Relaxed structures from a DFT study of a neutral Al atom on Si's site in H-covered Si(001)-2×1, strained by +3.0% in its plane

They can include metastable forms and reference structures, such as a clean host or a free molecule. Learned potentials proposed many of the starting structures, and made any amorphous part.

A slab (AlH48Si223), relaxed in r2SCAN+rVV10 with the first 64 atoms held:
272
Lattice="15.836 0 0 0 15.836 0 0 0 32.5" pbc="T T F"
H 1.154 1.98 6
H 2.805 1.98 6
H 5.113 1.98 6
H 6.764 1.98 6
H 9.072 1.98 6
H 10.723 1.98 6
H 13.031 1.98 6
H 14.682 1.98 6
H 1.154 5.939 6
H 2.805 5.939 6
H 5.113 5.939 6
H 6.764 5.939 6
H 9.072 5.939 6
H 10.723 5.939 6
H 13.031 5.939 6
H 14.682 5.939 6
H 1.154 9.898 6
H 2.805 9.898 6
H 5.113 9.898 6
H 6.764 9.898 6
H 9.072 9.898 6
H 10.723 9.898 6
H 13.031 9.898 6
H 14.682 9.898 6
H 1.154 13.857 6
H 2.805 13.857 6
H 5.113 13.857 6
H 6.764 13.857 6
H 9.072 13.857 6
H 10.723 13.857 6
H 13.031 13.857 6
H 14.682 13.857 6
Si 0 1.98 6.942
Si 3.959 1.98 6.942
Si 7.918 1.98 6.942
Si 11.877 1.98 6.942
Si 0 5.939 6.942
Si 3.959 5.939 6.942
Si 7.918 5.939 6.942
Si 11.877 5.939 6.942
Si 0 9.898 6.942
Si 3.959 9.898 6.942
Si 7.918 9.898 6.942
Si 11.877 9.898 6.942
Si 0 13.857 6.942
Si 3.959 13.857 6.942
Si 7.918 13.857 6.942
Si 11.877 13.857 6.942
Si 0 0 8.273
Si 3.959 0 8.273
Si 7.918 0 8.273
Si 11.877 0 8.273
Si 0 3.959 8.273
Si 3.959 3.959 8.273
Si 7.918 3.959 8.273
Si 11.877 3.959 8.273
Si 0 7.918 8.273
Si 3.959 7.918 8.273
Si 7.918 7.918 8.273
Si 11.877 7.918 8.273
Si 0 11.877 8.273
Si 3.959 11.877 8.273
Si 7.918 11.877 8.273
Si 11.877 11.877 8.273
Si 1.979 0 9.598
Si 5.939 0 9.604
Si 9.898 0 9.598
Si 13.857 0 9.604
Si 1.979 3.959 9.598
Si 5.939 3.959 9.604
Si 9.898 3.959 9.598
Si 13.856 3.959 9.604
Si 1.98 7.918 9.598
Si 5.939 7.918 9.604
Si 9.898 7.918 9.597
Si 13.856 7.918 9.604
Si 1.979 11.877 9.598
Si 5.939 11.877 9.604
Si 9.897 11.877 9.598
Si 13.856 11.877 9.604
Si 1.98 1.98 10.924
Si 5.939 1.98 10.934
Si 9.898 1.98 10.923
Si 13.856 1.98 10.934
Si 1.98 5.939 10.923
Si 5.939 5.939 10.934
Si 9.898 5.939 10.923
Si 13.856 5.939 10.934
Si 1.98 9.897 10.923
Si 5.939 9.897 10.934
Si 9.898 9.897 10.923
Si 13.856 9.897 10.934
Si 1.98 13.856 10.924
Si 5.939 13.856 10.934
Si 9.897 13.856 10.923
Si 13.856 13.856 10.934
Si 0.006 1.981 12.257
Si 3.954 1.981 12.257
Si 7.925 1.98 12.257
Si 11.87 1.981 12.257
Si 0.006 5.939 12.256
Si 3.953 5.94 12.256
Si 7.925 5.939 12.256
Si 11.87 5.94 12.256
Si 0.006 9.896 12.256
Si 3.953 9.897 12.256
Si 7.925 9.897 12.256
Si 11.87 9.897 12.256
Si 0.006 13.855 12.257
Si 3.953 13.856 12.257
Si 7.925 13.855 12.257
Si 11.87 13.856 12.257
Si 0.008 0 13.583
Si 3.952 0.001 13.583
Si 7.93 0 13.584
Si 11.866 0 13.583
Si 0.009 3.961 13.585
Si 3.95 3.96 13.584
Si 7.929 3.96 13.584
Si 11.866 3.961 13.584
Si 0.009 7.918 13.585
Si 3.95 7.918 13.585
Si 7.929 7.918 13.585
Si 11.866 7.919 13.585
Si 0.009 11.875 13.585
Si 3.95 11.876 13.584
Si 7.929 11.876 13.584
Si 11.866 11.876 13.584
Si 1.98 0 14.929
Si 5.942 0 14.89
Si 9.898 0 14.935
Si 13.854 0 14.889
Si 1.98 3.962 14.933
Si 5.94 3.962 14.889
Si 9.898 3.962 14.936
Si 13.855 3.963 14.889
Si 1.98 7.918 14.934
Si 5.94 7.918 14.89
Si 9.898 7.918 14.937
Si 13.855 7.918 14.889
Si 1.98 11.875 14.933
Si 5.94 11.874 14.889
Si 9.897 11.874 14.936
Si 13.854 11.874 14.89
Si 5.942 1.982 16.205
Si 13.855 1.982 16.204
Si 5.941 5.94 16.208
Si 13.853 5.941 16.209
Si 5.941 9.896 16.209
Si 13.853 9.896 16.209
Si 5.942 13.854 16.205
Si 13.855 13.854 16.204
Si 1.979 1.98 16.264
Si 9.898 1.981 16.271
Si 1.981 5.941 16.273
Si 9.897 5.94 16.276
Si 1.981 9.896 16.273
Si 9.897 9.896 16.276
Si 1.979 13.858 16.264
Si 9.898 13.855 16.271
Si 3.993 1.98 17.557
Si 7.886 1.986 17.567
Si 11.912 1.986 17.566
Si 15.801 1.98 17.558
Si 3.997 5.942 17.567
Si 7.883 5.943 17.572
Si 11.91 5.944 17.573
Si 15.8 5.941 17.564
Si 3.997 9.895 17.567
Si 7.884 9.894 17.572
Si 11.91 9.892 17.574
Si 15.8 9.896 17.564
Si 3.994 13.857 17.557
Si 7.886 13.851 17.568
Si 11.911 13.851 17.567
Si 15.802 13.857 17.558
Si 4.009 0 18.882
Si 7.869 0 18.886
Si 11.931 0 18.884
Si 15.786 0.001 18.884
Si 4.01 3.956 18.885
Si 7.874 3.964 18.9
Si 11.922 3.964 18.898
Si 15.785 3.959 18.886
Si 4.019 7.918 18.901
Si 7.871 7.918 18.907
Si 11.915 7.918 18.912
Si 15.782 7.919 18.894
Si 4.01 11.88 18.885
Si 7.874 11.872 18.9
Si 11.923 11.872 18.898
Si 15.786 11.88 18.885
Si 1.98 0.001 20.097
Si 9.902 0.001 20.095
Si 1.979 3.96 20.097
Si 9.899 3.984 20.128
Si 1.98 7.919 20.101
Si 9.889 7.917 20.14
Si 1.98 11.877 20.097
Si 9.899 11.853 20.128
Si 5.937 0.001 20.317
Si 13.859 0.001 20.32
Si 5.935 3.962 20.32
Si 13.859 3.961 20.321
Si 5.945 7.918 20.346
Si 13.854 7.919 20.334
Si 5.935 11.876 20.32
Si 13.861 11.877 20.32
Si 1.981 1.981 21.38
Si 9.9 1.981 21.375
Si 1.981 5.938 21.384
Si 9.872 5.951 21.446
Si 1.982 9.9 21.384
Si 9.875 9.883 21.445
Si 1.981 13.857 21.38
Si 9.901 13.856 21.375
Si 5.944 1.979 21.687
Si 13.854 1.98 21.69
Si 5.961 5.923 21.707
Si 13.846 5.932 21.7
Si 5.962 9.913 21.708
Si 13.848 9.907 21.699
Si 5.944 13.859 21.687
Si 13.854 13.858 21.69
Si 0.133 1.981 22.869
Si 3.829 1.981 22.868
Si 8.057 1.97 22.866
Si 11.742 1.985 22.872
Si 0.13 5.939 22.867
Si 3.835 5.937 22.863
Si 8.03 5.948 22.947
Si 11.749 5.969 22.905
Si 0.131 9.899 22.867
Si 3.835 9.899 22.864
Si 8.033 9.896 22.943
Si 11.752 9.87 22.904
Si 0.134 13.856 22.869
Si 3.829 13.856 22.868
Si 8.058 13.871 22.865
Si 11.743 13.852 22.872
Si 0.771 0.001 24.043
Si 3.19 0.001 24.042
Si 8.69 0.002 24.036
Si 11.109 0.001 24.04
Si 8.678 3.94 24.035
Si 0.772 3.961 24.044
Si 3.19 3.962 24.043
Si 11.103 3.966 24.045
Si 0.773 7.918 24.041
Si 3.194 7.918 24.04
Si 0.772 11.877 24.044
Si 3.191 11.875 24.043
Si 8.679 11.901 24.035
Si 11.103 11.873 24.044
Si 11.2 7.921 24.16
Al 8.659 7.919 24.368
H 3.688 0.001 25.45
H 8.188 0.001 25.442
H 11.608 0 25.447
H 8.2 3.886 25.449
H 0.276 7.918 25.449
H 3.689 7.918 25.448
H 12.018 7.92 25.415
H 8.198 11.953 25.448
H 0.273 0 25.45
H 11.598 3.928 25.454
H 0.272 3.956 25.451
H 3.688 3.957 25.45
H 0.273 11.881 25.451
H 3.689 11.881 25.451
H 11.599 11.907 25.453
H 8.077 7.923 25.854

A slab (AlH48Si223), relaxed in r2SCAN+rVV10 with the first 64 atoms held:
272
Lattice="15.836 0 0 0 15.836 0 0 0 32.5" pbc="T T F"
H 1.154 1.98 6
H 2.805 1.98 6
H 5.113 1.98 6
H 6.764 1.98 6
H 9.072 1.98 6
H 10.723 1.98 6
H 13.031 1.98 6
H 14.682 1.98 6
H 1.154 5.939 6
H 2.805 5.939 6
H 5.113 5.939 6
H 6.764 5.939 6
H 9.072 5.939 6
H 10.723 5.939 6
H 13.031 5.939 6
H 14.682 5.939 6
H 1.154 9.898 6
H 2.805 9.898 6
H 5.113 9.898 6
H 6.764 9.898 6
H 9.072 9.898 6
H 10.723 9.898 6
H 13.031 9.898 6
H 14.682 9.898 6
H 1.154 13.857 6
H 2.805 13.857 6
H 5.113 13.857 6
H 6.764 13.857 6
H 9.072 13.857 6
H 10.723 13.857 6
H 13.031 13.857 6
H 14.682 13.857 6
Si 0 1.98 6.942
Si 3.959 1.98 6.942
Si 7.918 1.98 6.942
Si 11.877 1.98 6.942
Si 0 5.939 6.942
Si 3.959 5.939 6.942
Si 7.918 5.939 6.942
Si 11.877 5.939 6.942
Si 0 9.898 6.942
Si 3.959 9.898 6.942
Si 7.918 9.898 6.942
Si 11.877 9.898 6.942
Si 0 13.857 6.942
Si 3.959 13.857 6.942
Si 7.918 13.857 6.942
Si 11.877 13.857 6.942
Si 0 0 8.273
Si 3.959 0 8.273
Si 7.918 0 8.273
Si 11.877 0 8.273
Si 0 3.959 8.273
Si 3.959 3.959 8.273
Si 7.918 3.959 8.273
Si 11.877 3.959 8.273
Si 0 7.918 8.273
Si 3.959 7.918 8.273
Si 7.918 7.918 8.273
Si 11.877 7.918 8.273
Si 0 11.877 8.273
Si 3.959 11.877 8.273
Si 7.918 11.877 8.273
Si 11.877 11.877 8.273
Si 1.98 0 9.598
Si 5.939 0 9.604
Si 9.897 0 9.598
Si 13.856 0.001 9.604
Si 1.98 3.959 9.598
Si 5.939 3.959 9.604
Si 9.897 3.959 9.598
Si 13.856 3.959 9.604
Si 1.98 7.918 9.598
Si 5.939 7.918 9.604
Si 9.897 7.918 9.597
Si 13.856 7.918 9.604
Si 1.98 11.877 9.598
Si 5.939 11.877 9.604
Si 9.897 11.877 9.598
Si 13.856 11.877 9.604
Si 1.98 1.98 10.923
Si 5.939 1.98 10.934
Si 9.897 1.98 10.923
Si 13.856 1.98 10.935
Si 1.98 5.939 10.923
Si 5.939 5.938 10.934
Si 9.897 5.939 10.923
Si 13.856 5.939 10.935
Si 1.981 9.897 10.923
Si 5.939 9.897 10.934
Si 9.897 9.897 10.923
Si 13.856 9.897 10.935
Si 1.981 13.856 10.923
Si 5.939 13.856 10.934
Si 9.897 13.857 10.922
Si 13.855 13.857 10.934
Si 0.007 1.98 12.256
Si 3.954 1.981 12.257
Si 7.925 1.98 12.257
Si 11.869 1.981 12.257
Si 0.007 5.938 12.256
Si 3.953 5.939 12.257
Si 7.925 5.938 12.257
Si 11.869 5.939 12.257
Si 0.007 9.896 12.256
Si 3.954 9.897 12.257
Si 7.925 9.896 12.257
Si 11.869 9.897 12.257
Si 0.006 13.856 12.254
Si 3.954 13.857 12.257
Si 7.925 13.856 12.257
Si 11.868 13.857 12.256
Si 0.011 0 13.581
Si 3.952 0.002 13.584
Si 7.929 0.001 13.584
Si 11.864 0.001 13.584
Si 0.011 3.96 13.584
Si 3.951 3.96 13.585
Si 7.928 3.959 13.586
Si 11.864 3.96 13.585
Si 0.011 7.917 13.584
Si 3.951 7.917 13.585
Si 7.928 7.917 13.586
Si 11.864 7.918 13.585
Si 0.011 11.877 13.581
Si 3.952 11.876 13.584
Si 7.929 11.876 13.584
Si 11.864 11.877 13.583
Si 1.981 0 14.93
Si 5.941 0.002 14.891
Si 9.896 0.002 14.937
Si 13.856 0 14.883
Si 1.981 3.96 14.934
Si 5.94 3.961 14.892
Si 9.896 3.961 14.938
Si 13.855 3.961 14.887
Si 1.981 7.917 14.934
Si 5.94 7.916 14.892
Si 9.896 7.916 14.938
Si 13.855 7.917 14.887
Si 1.981 11.878 14.93
Si 5.941 11.875 14.891
Si 9.896 11.875 14.936
Si 13.856 11.877 14.883
Si 5.942 1.982 16.21
Si 13.855 1.979 16.199
Si 5.942 5.939 16.212
Si 13.853 5.939 16.207
Si 5.942 9.895 16.21
Si 13.855 9.898 16.2
Si 5.943 13.856 16.206
Si 13.859 13.857 16.198
Si 1.98 1.979 16.267
Si 9.895 1.982 16.275
Si 1.982 5.939 16.273
Si 9.894 5.939 16.279
Si 1.98 9.899 16.266
Si 9.894 9.895 16.276
Si 1.987 13.857 16.267
Si 9.897 13.857 16.27
Si 3.992 1.98 17.562
Si 7.882 1.99 17.577
Si 11.913 1.982 17.562
Si 15.799 1.979 17.556
Si 3.996 5.939 17.57
Si 7.882 5.939 17.579
Si 11.909 5.939 17.571
Si 15.799 5.939 17.562
Si 3.993 9.898 17.562
Si 7.882 9.888 17.577
Si 11.913 9.895 17.563
Si 15.799 9.899 17.556
Si 4.001 13.857 17.567
Si 7.885 13.857 17.569
Si 11.915 13.857 17.558
Si 15.807 13.857 17.554
Si 4.019 0.002 18.892
Si 7.872 0.004 18.894
Si 11.931 -0.001 18.882
Si 15.792 -0.001 18.88
Si 4.012 3.953 18.893
Si 7.867 3.966 18.917
Si 11.92 3.956 18.896
Si 15.779 3.957 18.886
Si 4.011 7.924 18.892
Si 7.867 7.911 18.917
Si 11.919 7.92 18.897
Si 15.778 7.922 18.885
Si 4.018 11.875 18.892
Si 7.872 11.874 18.894
Si 11.931 11.877 18.882
Si 15.792 11.88 18.88
Si 1.985 0.002 20.098
Si 9.906 0.007 20.102
Si 1.972 3.958 20.094
Si 9.902 3.981 20.131
Si 1.972 7.92 20.094
Si 9.9 7.896 20.132
Si 1.984 11.876 20.098
Si 9.906 11.87 20.103
Si 5.946 0.01 20.334
Si 5.926 3.977 20.343
Si 13.852 3.963 20.325
Si 5.925 7.902 20.343
Si 13.852 7.915 20.325
Si 5.945 11.869 20.334
Si 13.865 11.88 20.31
Si 13.864 15.834 20.31
Si 1.986 1.981 21.382
Si 9.909 1.984 21.39
Si 1.935 5.939 21.373
Si 9.88 5.937 21.446
Si 1.984 9.897 21.383
Si 9.908 9.893 21.391
Si 1.986 13.857 21.38
Si 9.906 13.857 21.374
Si 5.962 1.99 21.712
Si 13.862 1.972 21.682
Si 5.891 5.939 21.731
Si 13.833 5.939 21.708
Si 5.962 9.888 21.713
Si 13.861 9.907 21.682
Si 5.949 13.857 21.693
Si 13.862 13.857 21.682
Si 3.774 5.939 22.837
Si 0.133 1.978 22.864
Si 3.833 1.986 22.875
Si 8.085 1.971 22.903
Si 11.764 1.978 22.871
Si 0.106 5.94 22.867
Si 11.736 5.938 22.897
Si 0.133 9.901 22.864
Si 3.832 9.892 22.875
Si 8.085 9.911 22.904
Si 11.763 9.898 22.872
Si 0.137 13.858 22.866
Si 3.832 13.857 22.872
Si 8.065 13.859 22.867
Si 11.753 13.856 22.864
Al 7.991 5.943 23.07
Si 0.772 0.001 24.041
Si 3.191 0.003 24.044
Si 0.754 3.959 24.041
Si 3.17 3.968 24.037
Si 0.753 7.92 24.041
Si 3.169 7.91 24.038
Si 0.771 11.878 24.041
Si 3.19 11.875 24.044
Si 8.702 11.898 24.038
Si 11.122 11.88 24.04
Si 8.703 15.82 24.038
Si 11.123 15.833 24.04
Si 11.15 3.934 24.079
Si 11.146 7.943 24.08
Si 8.738 3.863 24.186
Si 8.734 8.019 24.19
H 0.271 -0.002 25.448
H 11.746 3.912 25.449
H 0.248 3.951 25.446
H 3.671 3.983 25.444
H 0.248 7.927 25.446
H 3.671 7.895 25.444
H 11.743 7.964 25.45
H 0.271 11.881 25.448
H 8.208 11.906 25.447
H 11.627 11.891 25.446
H 8.209 15.811 25.447
H 11.627 15.821 25.446
H 3.684 11.88 25.453
H 3.684 15.834 25.453
H 8.37 3.61 25.615
H 8.371 8.28 25.619

A slab (AlH48Si223), relaxed in r2SCAN+rVV10 with the first 64 atoms held:
272
Lattice="15.836 0 0 0 15.836 0 0 0 32.5" pbc="T T F"
H 1.154 1.98 6
H 2.805 1.98 6
H 5.113 1.98 6
H 6.764 1.98 6
H 9.072 1.98 6
H 10.723 1.98 6
H 13.031 1.98 6
H 14.682 1.98 6
H 1.154 5.939 6
H 2.805 5.939 6
H 5.113 5.939 6
H 6.764 5.939 6
H 9.072 5.939 6
H 10.723 5.939 6
H 13.031 5.939 6
H 14.682 5.939 6
H 1.154 9.898 6
H 2.805 9.898 6
H 5.113 9.898 6
H 6.764 9.898 6
H 9.072 9.898 6
H 10.723 9.898 6
H 13.031 9.898 6
H 14.682 9.898 6
H 1.154 13.857 6
H 2.805 13.857 6
H 5.113 13.857 6
H 6.764 13.857 6
H 9.072 13.857 6
H 10.723 13.857 6
H 13.031 13.857 6
H 14.682 13.857 6
Si 0 1.98 6.942
Si 3.959 1.98 6.942
Si 7.918 1.98 6.942
Si 11.877 1.98 6.942
Si 0 5.939 6.942
Si 3.959 5.939 6.942
Si 7.918 5.939 6.942
Si 11.877 5.939 6.942
Si 0 9.898 6.942
Si 3.959 9.898 6.942
Si 7.918 9.898 6.942
Si 11.877 9.898 6.942
Si 0 13.857 6.942
Si 3.959 13.857 6.942
Si 7.918 13.857 6.942
Si 11.877 13.857 6.942
Si 0 0 8.273
Si 3.959 0 8.273
Si 7.918 0 8.273
Si 11.877 0 8.273
Si 0 3.959 8.273
Si 3.959 3.959 8.273
Si 7.918 3.959 8.273
Si 11.877 3.959 8.273
Si 0 7.918 8.273
Si 3.959 7.918 8.273
Si 7.918 7.918 8.273
Si 11.877 7.918 8.273
Si 0 11.877 8.273
Si 3.959 11.877 8.273
Si 7.918 11.877 8.273
Si 11.877 11.877 8.273
Si 1.98 0.001 9.598
Si 5.938 0.001 9.604
Si 9.897 0.001 9.598
Si 13.856 0.001 9.603
Si 1.98 3.959 9.598
Si 5.939 3.96 9.604
Si 9.897 3.959 9.598
Si 13.857 3.959 9.604
Si 1.98 7.918 9.598
Si 5.939 7.918 9.604
Si 9.897 7.918 9.598
Si 13.857 7.918 9.604
Si 1.98 11.876 9.598
Si 5.939 11.876 9.604
Si 9.897 11.877 9.598
Si 13.857 11.876 9.603
Si 1.98 1.98 10.924
Si 5.939 1.98 10.934
Si 9.897 1.98 10.924
Si 13.856 1.98 10.935
Si 1.98 5.938 10.924
Si 5.939 5.939 10.935
Si 9.897 5.939 10.924
Si 13.857 5.938 10.935
Si 1.98 9.897 10.924
Si 5.939 9.897 10.934
Si 9.897 9.897 10.924
Si 13.857 9.897 10.935
Si 1.98 13.856 10.923
Si 5.938 13.857 10.933
Si 9.897 13.857 10.923
Si 13.857 13.857 10.93
Si 0.007 1.981 12.257
Si 3.953 1.981 12.257
Si 7.924 1.981 12.257
Si 11.87 1.981 12.257
Si 0.007 5.938 12.257
Si 3.953 5.939 12.258
Si 7.924 5.938 12.258
Si 11.87 5.939 12.257
Si 0.007 9.896 12.257
Si 3.953 9.896 12.257
Si 7.924 9.896 12.257
Si 11.87 9.896 12.257
Si 0.005 13.856 12.253
Si 3.954 13.857 12.256
Si 7.923 13.856 12.256
Si 11.872 13.857 12.253
Si 0.008 -0.002 13.581
Si 3.95 0.001 13.583
Si 7.927 0 13.583
Si 11.869 -0.001 13.58
Si 0.011 3.96 13.586
Si 3.951 3.96 13.587
Si 7.927 3.96 13.587
Si 11.866 3.961 13.586
Si 0.012 7.916 13.586
Si 3.951 7.917 13.587
Si 7.927 7.917 13.586
Si 11.866 7.917 13.586
Si 0.008 11.878 13.58
Si 3.95 11.877 13.583
Si 7.927 11.876 13.583
Si 11.869 11.879 13.581
Si 5.938 0.002 14.892
Si 13.856 0.002 14.887
Si 1.981 3.961 14.936
Si 5.938 3.961 14.894
Si 9.896 3.961 14.936
Si 13.857 3.961 14.889
Si 1.982 7.916 14.936
Si 5.939 7.916 14.894
Si 9.896 7.916 14.936
Si 13.857 7.916 14.889
Si 1.978 11.879 14.928
Si 5.939 11.876 14.892
Si 9.899 11.879 14.928
Si 13.857 11.875 14.887
Si 1.978 15.834 14.928
Si 9.899 15.834 14.928
Si 5.939 1.981 16.211
Si 13.857 1.982 16.206
Si 5.939 5.939 16.216
Si 13.857 5.939 16.209
Si 5.939 9.896 16.211
Si 13.857 9.895 16.206
Si 5.938 13.857 16.208
Si 13.856 13.856 16.202
Si 1.978 1.975 16.264
Si 9.9 1.975 16.264
Si 1.987 5.939 16.279
Si 9.89 5.939 16.279
Si 1.977 9.903 16.263
Si 9.899 9.903 16.264
Si 1.984 13.857 16.267
Si 9.893 13.856 16.267
Si 3.985 1.979 17.561
Si 7.892 1.979 17.561
Si 11.909 1.982 17.562
Si 15.803 1.983 17.562
Si 3.999 5.938 17.583
Si 7.879 5.939 17.583
Si 11.909 5.938 17.566
Si 15.804 5.939 17.566
Si 3.985 9.898 17.561
Si 7.892 9.898 17.561
Si 11.91 9.894 17.562
Si 15.804 9.895 17.562
Si 3.995 13.856 17.57
Si 7.882 13.857 17.57
Si 11.909 13.856 17.556
Si 15.804 13.857 17.556
Si 4.013 0.003 18.895
Si 7.864 0.003 18.895
Si 11.922 -0.002 18.882
Si 15.791 -0.001 18.882
Si 4.017 3.944 18.898
Si 7.86 3.945 18.898
Si 11.919 3.96 18.895
Si 15.795 3.961 18.895
Si 4.017 7.932 18.898
Si 7.86 7.933 18.898
Si 11.918 7.916 18.895
Si 15.794 7.917 18.895
Si 4.013 11.874 18.895
Si 7.864 11.875 18.895
Si 11.922 11.878 18.882
Si 15.791 11.878 18.882
Si 1.98 0.004 20.106
Si 9.897 0.004 20.105
Si 1.986 3.97 20.118
Si 9.891 3.969 20.118
Si 1.986 7.907 20.118
Si 9.891 7.907 20.118
Si 1.98 11.873 20.105
Si 9.897 11.873 20.106
Si 5.939 3.924 20.324
Si 13.857 3.959 20.317
Si 13.857 7.918 20.317
Si 5.938 7.953 20.324
Si 5.939 11.882 20.343
Si 13.857 11.882 20.305
Si 5.938 15.831 20.343
Si 13.856 15.83 20.305
Si 1.977 1.984 21.392
Si 9.9 1.983 21.392
Si 1.972 5.938 21.432
Si 9.905 5.938 21.433
Si 1.976 9.893 21.392
Si 9.899 9.893 21.392
Si 1.98 13.857 21.383
Si 9.897 13.856 21.383
Si 5.939 1.974 21.701
Si 13.857 1.968 21.673
Si 13.857 5.938 21.69
Si 5.938 9.903 21.7
Si 13.856 9.909 21.673
Si 5.939 13.856 21.699
Si 13.856 13.856 21.681
Al 5.939 5.938 21.77
Si 0.115 1.972 22.864
Si 3.813 1.996 22.895
Si 8.064 1.997 22.895
Si 11.762 1.971 22.864
Si 0.102 5.939 22.883
Si 11.775 5.938 22.883
Si 0.115 9.905 22.864
Si 3.813 9.88 22.895
Si 8.063 9.88 22.895
Si 11.762 9.904 22.864
Si 0.129 13.857 22.867
Si 3.821 13.856 22.88
Si 8.056 13.856 22.88
Si 11.748 13.856 22.867
Si 3.768 5.938 22.965
Si 8.109 5.938 22.965
Si 0.757 -0.001 24.044
Si 3.176 0.003 24.049
Si 8.701 0.004 24.049
Si 0.757 11.879 24.044
Si 3.176 11.873 24.049
Si 8.7 11.873 24.049
Si 11.12 11.878 24.044
Si 11.12 15.834 24.044
Si 0.7 3.944 24.063
Si 11.178 3.943 24.064
Si 3.109 3.954 24.099
Si 8.768 3.954 24.099
Si 0.699 7.933 24.064
Si 3.109 7.923 24.099
Si 8.768 7.923 24.099
Si 11.178 7.933 24.064
H 0.25 11.883 25.449
H 11.626 11.882 25.449
H 0.25 15.83 25.449
H 11.626 15.829 25.449
H 0.15 3.928 25.452
H 3.586 3.905 25.514
H 8.291 3.906 25.514
H 11.728 3.928 25.452
H 0.149 7.948 25.453
H 11.728 7.949 25.452
H 3.586 7.971 25.514
H 8.292 7.97 25.515
H 3.662 11.884 25.461
H 8.216 11.884 25.462
H 3.662 15.828 25.462
H 8.215 15.828 25.462
